Relaxed structures: amorphous Al68Hf20Nb12 oxide

A learned potential made each cell by melting and quenching, and DFT then relaxed it at 0 K.

A cell of the glass, with its volume free (Al25Hf7Nb5O64), relaxed in r2SCAN+rVV10:
101
Lattice="10.4308 0 0 0 10.4308 0 0 0 10.4308" pbc="T T T"
O 2.748 9.067 0.048
Al 8.825 2.361 0.123
Al 0.414 4.804 0.107
Al 6.923 9.184 0.234
Hf 4.883 7.145 0.489
O 6.921 7.493 0.633
Al 5.094 4.398 0.791
O 7.795 3.804 0.913
Nb 7.833 5.768 0.925
O 3.671 5.525 0.996
O 1.978 1.849 1.127
O 1.163 7.001 1.101
O 9.334 9.099 1.267
O 8.177 1.555 1.575
Al 3.77 1.882 1.554
O 1.24 4.417 1.598
O 5.286 2.882 1.706
Al 2.923 9.371 1.791
O 6.885 9.831 1.905
O 5.991 5.468 2.009
Al 2.243 5.789 1.992
Al 0.112 8.062 2.087
O 3.817 7.904 2.212
Al 8.542 0.007 2.306
O 4.019 0.265 2.326
Al 7.014 2.726 2.308
O 1.311 9.362 2.419
O 8.613 6.427 2.492
Al 1.391 2.729 2.552
O 10.108 2.972 2.939
O 3.035 3.213 3.127
Al 5.62 10.354 3.051
O 6.412 1.449 3.557
O 7.507 3.973 3.608
O 9.451 0.014 3.74
O 1.881 5.891 3.698
Al 5.981 5.239 3.822
O 10.195 7.775 3.799
O 1.647 1.272 3.882
O 4.329 6.023 3.998
O 5.3 9.008 4.084
Al 8.431 7.153 4.165
Al 3.895 7.768 4.198
Nb 9.424 3.876 4.347
Hf 0.761 9.847 4.347
O 6.751 6.626 4.563
Hf 3.181 4.51 4.68
O 2.219 8.247 4.717
O 5.211 3.854 4.763
Al 5.876 2.26 5.047
O 0.722 4.348 5.2
O 9.145 5.842 5.182
O 7.963 8.582 5.17
Al 2.758 1.521 5.263
Hf 0.869 6.684 5.336
O 4.503 1.094 5.387
O 8.982 2.506 5.409
Al 6.182 8.179 5.416
O 4.537 7.736 5.974
O 1.82 0.244 6.087
O 2.695 3.058 6.11
O 10.415 8.647 6.227
O 6.874 1.527 6.389
O 2.606 5.769 6.428
Al 5.447 0.441 6.814
O 6.361 9.377 6.862
Al 8.833 5.714 7.016
Hf 8.352 8.961 7.138
O 0.145 5.859 7.205
Nb 8.66 2.066 7.35
Al 3.827 6.871 7.287
O 9.519 0.318 7.429
Hf 1.442 4.171 7.424
O 7.802 4.298 7.378
O 5.144 5.618 7.369
O 5.109 2.868 7.509
Nb 1.139 9.706 7.54
O 10.249 2.988 7.552
O 8.078 7.125 7.622
O 2.324 8.227 7.669
O 4.235 0.459 8.055
Nb 5.993 4.337 8.26
Al 3.97 2.254 8.817
O 2.259 2.824 8.797
O 1.638 0.412 8.887
O 7.849 2.228 9.033
O 3.822 7.003 9.134
O 0.181 8.597 9.1
O 1.509 5.398 9.274
O 7.997 9.539 9.339
Hf 1.804 7.368 9.538
Al 3.937 10.108 9.607
O 4.71 3.64 9.677
Al 1.128 1.861 9.941
O 6.138 5.472 9.997
Al 9.604 9.694 10.034
O 10.327 3.217 10.161
O 5.259 9.104 10.174
O 10.011 0.908 10.283
O 4.082 1.255 10.333
O 9.373 5.789 10.339

A cell of the glass, with its volume free (Al26Hf8Nb4O65), relaxed in r2SCAN+rVV10:
103
Lattice="10.554 0 0 0 10.554 0 0 0 10.554" pbc="T T T"
O 6.674 8.239 0.323
Hf 5.357 4.371 0.362
Hf 9.829 0.603 0.792
O 8.972 9.295 0.82
O 5.157 10.375 0.825
Al 6.435 1.121 0.899
Hf 2.201 3.058 0.988
Al 8.644 5.029 1.063
O 4.64 6.524 1.079
O 8.691 6.791 1.067
Al 3.501 10.273 1.349
O 6.895 5.097 1.448
Nb 2.801 7.285 1.618
O 8.096 1.154 1.665
O 0.327 2.062 1.767
O 0.937 7.365 1.825
O 3.062 1.315 1.864
O 4.19 3.708 2.026
Hf 6.43 7.039 1.95
Hf 9.739 8.195 2.317
O 0.226 10.083 2.323
O 9.549 4.469 2.447
O 5.951 1.804 2.51
O 3.246 8.954 2.473
O 1.715 3.846 2.86
O 2.974 6.137 2.986
Al 4.289 1.838 3.056
Nb 10.527 3.177 3.334
O 7.901 7.688 3.293
Al 7.474 1.5 3.389
O 5.408 8.401 3.577
O 5.741 5.658 3.746
Nb 3.986 4.766 3.929
Al 0.689 10.18 4.039
O 8.874 2.347 4.099
O 7.528 10.429 4.119
O 4.353 0.504 4.272
O 10.147 8.715 4.269
Al 6.959 8.794 4.252
Al 3.939 9.339 4.292
O 3.781 2.903 4.361
O 0.741 1.29 4.642
O 2.113 9.395 4.748
O 6.693 2.015 5.14
Al 6.662 5.259 5.223
O 0.233 3.782 5.309
O 8.221 4.489 5.45
O 3.078 5.39 5.369
O 5.373 4.172 5.764
Al 10.211 7.874 5.804
Al 7.17 0.296 5.852
Al 8.147 2.73 5.948
O 0.603 6.354 5.914
Al 1.066 2.359 6.012
O 6.904 8.965 6.031
Hf 4.727 2.207 6.077
O 4.01 8.954 6.127
Al 9.766 5.216 6.155
O 8.78 6.984 6.22
Al 2.221 9.163 6.521
O 8.611 1.018 6.61
O 2.691 2.176 6.656
O 6.338 6.193 6.669
O 0.194 9.297 6.692
Al 2.211 6.016 6.764
O 5.714 0.552 6.856
Al 7.352 7.546 7.213
Al 5.247 9.433 7.265
Al 5.2 4.975 7.525
O 2 7.672 7.545
O 0.332 2.187 7.644
O 7.455 3.108 7.743
O 9.549 4.572 7.784
Hf 10.107 0.284 7.91
O 4.505 3.276 7.858
O 3.848 6.04 7.851
O 1.977 10.253 7.925
O 1.869 4.65 7.992
Al 2.778 3.061 8.261
O 6.271 8.477 8.362
O 8.725 9.312 8.446
Al 7.891 4.8 8.612
O 8.02 6.608 8.704
O 4.473 9.991 8.799
Al 10.142 3.366 9.036
Al 7.405 1.978 9.148
O 6.113 4.973 9.107
Al 3.025 0.264 9.197
Al 2.828 5.617 9.211
Hf 1.355 8.523 9.285
O 9.193 1.744 9.473
O 2.781 1.902 9.636
O 10.317 7.525 9.701
O 0.255 10.295 9.748
O 6.962 0.376 9.788
Nb 8.5 8.073 9.813
Al 5.853 9.515 9.856
O 8.733 4.216 10.085
O 0.838 3.61 10.238
O 2.405 6.984 10.209
O 3.393 4.355 10.25
O 6.289 2.634 10.46
O 2.599 9.67 10.543

A cell of the glass, with its volume free (Al25Hf7Nb5O64), relaxed in r2SCAN+rVV10:
101
Lattice="10.379 0 0 0 10.379 0 0 0 10.379" pbc="T T T"
Al 4.729 6.503 0.053
Al 0.706 0.666 0.197
O 3.772 4.976 0.211
O 4.677 0.017 0.296
Al 7.908 6.458 0.431
O 7.438 1.002 0.537
O 0.918 7.496 0.636
Al 6.358 10.102 0.611
Hf 7.739 2.847 0.766
O 6.229 6.796 0.941
O 9.977 1.781 0.951
Al 3.617 1.242 1.094
Al 2.394 4.422 1.333
O 8.315 4.938 1.279
O 2.021 0.303 1.368
O 8.482 7.835 1.451
Al 10.191 7.798 1.943
O 3.341 2.95 1.96
O 6.135 3.261 2.133
O 6.259 9.427 2.197
O 0.977 3.87 2.45
Al 0.029 2.421 2.483
O 2.503 5.846 2.492
Al 7.009 7.879 2.625
O 4.311 0.887 2.756
O 8.705 2.901 2.839
O 10.134 6.271 2.793
O 3.167 8.725 3.011
Al 1.818 10.002 3.095
Nb 8.59 5.037 3.206
O 0.251 9.007 3.151
Al 4.759 9.576 3.248
Nb 4.807 2.813 3.308
O 0.686 1.203 3.512
O 7.397 6.328 3.504
Al 1.038 5.27 3.569
O 5.424 7.776 3.677
Hf 3.632 6.775 3.941
O 4.337 4.575 4.103
O 6.478 1.586 4.222
O 7.93 8.643 4.271
Al 7.958 2.444 4.429
O 7.351 4.101 4.583
O 9.947 4.737 4.595
Al 9.657 8.832 4.709
O 2.215 0.058 4.825
O 2.073 5.63 4.976
O 4.918 9.801 5.098
O 4.246 2.337 5.227
O 9.411 2.329 5.373
Nb 0.788 1.343 5.489
O 10.345 7.409 5.463
O 2.959 7.839 5.541
Hf 6.381 8.232 5.547
O 1.438 3.194 5.578
O 5.197 6.433 5.816
O 9.969 10.158 5.87
Hf 3.247 4.029 6
Hf 5.762 1.146 6.113
Al 10.071 4.043 6.264
Hf 6.694 4.93 6.251
Hf 3.142 9.708 6.528
Nb 1.446 6.977 6.611
O 7.417 6.862 6.697
O 6.875 9.82 6.714
O 7.192 2.319 6.869
O 1.747 0.891 7.095
O 5.155 4.054 7.148
O 8.447 4.681 7.085
O 1.362 8.847 7.088
O 0.214 5.574 7.216
O 3.026 5.745 7.228
Al 4.47 6.683 7.443
O 4.353 0.806 7.494
O 10.295 2.867 7.6
Al 8.934 6.477 7.607
O 4.586 8.426 7.57
Al 10.291 9.706 7.798
Al 8.612 2.249 7.915
O 3.04 3.173 7.866
O 9.067 8.353 7.882
Al 7.743 9.519 8.209
O 8.9 0.509 8.252
Al 2.842 1.466 8.498
O 1.455 7.12 8.676
O 5.277 5.95 8.827
O 2.888 9.905 8.899
Nb 4.573 3.845 9.095
Al 4.558 9.292 9.236
Al 0.275 3.202 9.346
O 6.485 9.201 9.424
O 1.391 1.864 9.53
O 8.841 3.138 9.47
O 9.063 6.269 9.452
O 0.472 9.634 9.577
Al 1.951 8.504 9.747
O 6.216 3.446 9.771
Al 0.482 6.213 9.816
O 3.846 2.221 9.926
O 3.717 7.9 10.142
O 1.037 4.58 10.241

A cell of the glass, with its volume free (Al26Hf8Nb4O65), relaxed in r2SCAN+rVV10:
103
Lattice="10.4887 0 0 0 10.4887 0 0 0 10.4887" pbc="T T T"
Al 2.833 1.954 0.042
Al 5.947 8.442 0.041
O 1.988 0.427 0.103
O 4.687 4.389 0.374
O 4.231 9.073 0.395
O 7.032 9.872 0.601
O 1.718 8.308 0.899
Hf 2.736 4.791 1.029
O 8.998 3.608 1.126
Al 5.453 5.97 1.058
O 6.291 2.298 1.326
Al 8.469 5.28 1.534
O 2.759 2.771 1.58
O 3.702 6.385 1.631
O 6.173 7.585 1.586
Nb 0.735 10.008 1.574
Al 3.36 8.129 1.708
Al 6.828 0.671 1.77
O 6.778 4.96 1.912
O 0.417 1.563 1.987
Al 9.311 2.272 2.213
O 9.706 9.463 2.31
O 1.222 4.494 2.545
O 8.313 0.922 2.691
Al 6.133 3.451 2.672
Al 1.508 2.708 2.825
O 9.208 6.004 2.997
O 5.873 10.309 2.951
O 1.719 9.648 3.076
O 4.662 4.207 3.185
O 4.164 8.42 3.225
Al 6.073 8.43 3.178
Al 0.361 5.647 3.626
O 9.291 3.212 3.707
O 7.802 8.459 3.707
Al 8.923 9.862 3.915
O 1.526 6.946 4.029
O 6.697 2.389 4.051
O 6.082 6.833 4.091
O 4.19 1.677 4.362
O 1.75 2.196 4.449
Al 1.367 8.645 4.564
O 10.056 0.744 4.746
Nb 5.702 0.76 4.705
Hf 8.003 6.683 4.69
Hf 4.929 5.296 4.785
O 10.065 8.72 4.871
Nb 8.626 2.014 5.043
O 2.798 4.605 4.966
Al 4.144 8.443 4.977
O 7.714 0.196 5.168
Al 3.241 2.893 5.236
O 5.69 9.199 5.166
O 6.954 4.963 5.332
O 10.383 5.455 5.346
O 2.831 9.467 5.456
O 3.865 6.858 5.611
Al 0.938 1.5 5.923
Hf 2.018 6.043 6.078
O 10.163 2.7 6.246
O 4.78 3.744 6.153
O 8.107 7.763 6.533
O 1.353 7.937 6.492
O 5.421 0.683 6.604
O 7.687 2.416 6.613
O 2.533 2.481 6.836
Al 10.061 4.353 6.757
Hf 9.995 8.774 6.897
O 0.873 10.458 6.925
Hf 6.591 9.392 7.14
Hf 6.633 3.945 7.241
Al 2.361 9.468 7.22
O 8.584 4.939 7.435
O 1.063 4.94 7.502
O 5.001 8.292 7.614
Al 3.486 3.688 7.795
O 3.491 5.506 7.821
O 8.694 10.045 7.805
O 6.308 5.855 7.865
O 3.459 0.013 8.252
Al 4.803 6.658 8.266
Al 4.922 1.042 8.353
O 5.016 2.93 8.369
O 10.058 7.38 8.465
Hf 8.158 6.526 8.628
O 6.447 0.203 8.74
O 2.064 8.547 8.835
O 10.133 3.497 9.082
Al 1.009 4.485 9.168
O 7.269 8.342 9.169
O 7.137 3.465 9.381
O 2.464 3.473 9.545
Nb 8.416 10.08 9.696
Al 0.82 7.695 9.824
Al 3.017 9.705 9.784
Al 8.738 3.059 9.936
O 5.236 6.836 9.962
O 4.468 1.503 10.141
Al 5.598 2.975 10.218
O 10.083 9.236 10.248
O 8.766 1.307 10.296
O 1.35 5.85 10.266
O 8.543 6.032 10.463

A cell of the glass, with its volume free (Al25Hf7Nb5O64), relaxed in r2SCAN+rVV10:
101
Lattice="10.4031 0 0 0 10.4031 0 0 0 10.4031" pbc="T T T"
O 1.565 3.218 0.059
O 7.574 5.224 0.07
O 5.357 6.352 0.233
O 6.339 0.308 0.309
Al 4.729 10.165 0.301
O 3.653 1.185 0.395
O 2.577 5.599 0.416
Al 0.224 2.057 0.885
O 10.376 5.636 0.939
O 7.656 2.796 1.015
O 5.174 3.951 1.047
O 9.257 0.898 1.15
Al 4.055 5.32 1.34
O 8.439 7.28 1.332
O 0.004 8.58 1.29
Al 1.319 4.558 1.376
Al 6.894 6.417 1.38
O 1.286 0.826 1.632
O 3.983 9.55 1.842
Al 2.973 0.62 1.984
O 0.082 3.36 2.114
Al 10.056 6.972 2.145
Nb 6.567 3.373 2.313
O 6.203 7.866 2.292
O 2.751 4.257 2.463
Hf 10.126 10.099 2.53
O 4.025 6.497 2.616
O 6.832 5.266 2.782
O 6.302 1.539 3.043
Al 4.522 8.213 2.962
O 8.203 9.934 3.098
O 1 6.335 3.241
O 3.505 1.566 3.317
Al 9.971 3.271 3.825
Al 2.678 6.366 3.752
O 9.313 7.42 3.785
O 7.975 3.315 3.869
Hf 7.39 8.265 3.89
Nb 3.134 3.202 4.091
O 5.063 3.734 4.051
O 3.001 8.1 4.079
O 1.009 9.987 4.075
O 9.567 1.473 4.178
Nb 7.581 1.197 4.331
O 1.277 2.584 4.4
O 5.411 8.593 4.487
O 10.113 4.648 4.949
Al 0.006 6.479 4.895
O 2.696 5.131 5.023
Al 0.686 1.027 5.149
Hf 6.524 4.72 5.189
O 7.298 6.655 5.263
Al 2.12 9.083 5.263
O 7.375 9.915 5.353
O 6.818 2.041 5.804
O 4.92 6.096 5.789
O 0.883 7.886 5.797
Al 4.828 7.863 5.949
O 2.202 0.434 5.99
O 3.341 2.91 6.056
O 10.036 0.103 6.52
O 7.973 4.59 6.591
O 3.344 8.57 6.611
O 9.827 6.247 6.725
Al 9.708 4.348 6.757
Hf 3.72 4.78 6.828
Al 8.012 6.475 6.887
Al 3.192 1.449 7
O 0.082 2.664 7.053
O 5.579 3.939 7.057
O 8.434 8.234 7.144
Al 7.316 9.567 7.065
O 5.855 8.514 7.298
Al 6.206 2.013 7.476
Hf 0 8.076 7.662
O 4.686 1.17 7.766
O 7.391 0.615 8.015
O 1.939 4.68 7.999
Nb 0.227 0.709 8.154
O 6.762 6.201 8.2
O 4.079 6.348 8.347
Al 2.9 8.628 8.305
O 1.516 9.74 8.309
O 2.072 1.879 8.413
Al 0.802 3.386 8.644
O 9.82 4.501 8.693
O 1.708 7.376 8.68
O 6.888 2.782 8.982
O 4.087 3.774 9.116
Al 2.513 5.913 9.13
Nb 5.747 7.601 9.068
O 9.508 9.827 9.216
Hf 5.993 4.5 9.267
O 9.498 7.142 9.269
O 10.045 2.02 9.517
O 4.218 8.941 9.478
Al 3.13 2.492 9.775
O 7.173 8.413 9.815
Hf 7.847 1.24 10.019
Al 9.239 5.541 9.982
Al 8.999 8.405 10.402

A cell of the glass, with its volume free (Al26Hf8Nb4O65), relaxed in r2SCAN+rVV10:
103
Lattice="10.3495 0 0 0 10.3495 0 0 0 10.3495" pbc="T T T"
O 0.509 9.269 0.03
Hf 2.208 8.113 0.051
O 7.503 2.699 0.158
Al 4.743 0.246 0.346
Al 1.068 0.562 0.431
O 5.768 4.578 0.366
O 9.629 0.983 0.522
Hf 3.756 5.084 0.573
O 8.416 5.527 0.592
O 4.576 2.023 0.743
O 3.096 10.041 0.79
O 1.834 6.111 0.928
O 8.279 8.486 1.019
Nb 0.518 4.556 1.08
Al 6.566 8.831 1.213
Al 6.004 3.014 1.319
O 2.228 3.673 1.33
Al 8.669 2.018 1.606
O 5.88 0.015 1.724
O 1.636 1.264 2.035
Al 3.301 2.284 1.987
O 9.75 3.417 2.098
O 1.842 8.512 2.113
O 10.19 6.123 2.289
Nb 8.264 6.717 2.263
O 6.327 7.414 2.301
O 4.494 3.654 2.464
O 7.247 2.616 2.589
Al 2.798 9.893 2.681
O 3.718 6.178 2.76
Hf 1.679 6.798 3.001
O 7.578 5.259 3.099
O 3.917 1.01 3.16
O 9.391 0.975 3.199
O 4.202 8.824 3.284
Al 5.001 7.191 3.546
Al 5.377 10.233 3.453
Al 0.76 1.453 3.675
O 7.064 9.737 3.769
O 8.652 7.661 3.879
Hf 8.325 3.664 4.144
O 1.9 5.045 4.057
Hf 3.877 4.373 4.24
O 1.818 10.327 4.279
Al 8.181 0.563 4.435
O 2.228 2.642 4.398
O 0.78 7.742 4.481
O 10.193 2.748 4.687
O 5.239 5.663 4.717
O 9.756 5.187 4.879
Al 7.433 8.465 5.034
O 7.554 2.026 5.115
O 5.067 0.043 5.23
O 5.737 7.868 5.169
O 4.868 2.832 5.272
Al 9.667 6.989 5.302
Hf 3.493 1.286 5.362
Nb 0.952 4.131 5.465
Al 1.512 9.038 5.675
O 7.317 4.35 5.764
O 8.409 9.784 5.808
O 2.876 7.758 5.934
O 7.973 7.058 6.12
Al 4.507 8.855 6.134
Al 6.423 2.825 6.334
O 2.964 4.597 6.304
Hf 6.278 5.979 6.49
O 0.683 0.117 6.586
O 3.109 10.009 6.587
O 0.012 8.076 6.669
O 0.702 5.503 6.937
O 0.538 3.117 7.191
Al 9.475 9.77 7.196
O 3.167 2.037 7.283
O 5.567 4.046 7.495
Hf 2.565 6.41 7.469
O 4.544 6.655 7.469
O 5.665 8.922 7.539
O 6.717 1.561 7.594
Al 3.823 3.663 7.649
Al 0.68 1.477 7.747
O 9.382 1.027 8.138
Al 9.984 4.414 8.091
Al 9.941 7.319 8.249
Al 3.131 0.256 8.279
Al 6.193 0.029 8.371
O 8.365 3.58 8.364
O 9.033 5.863 8.469
O 9.036 8.768 8.62
O 3.204 8.773 8.749
O 6.535 6.385 8.786
Al 7.974 1.851 8.904
O 1.218 7.058 8.899
Al 4.991 7.761 8.896
O 4.669 0.653 8.98
O 3.203 4.643 8.995
O 1.695 1.01 9.141
Nb 7.402 4.918 9.52
O 7.471 0.21 9.606
O 0.296 4.082 9.72
O 5.58 8.895 10.138
O 3.994 6.904 10.214
Al 9.025 9.669 10.173
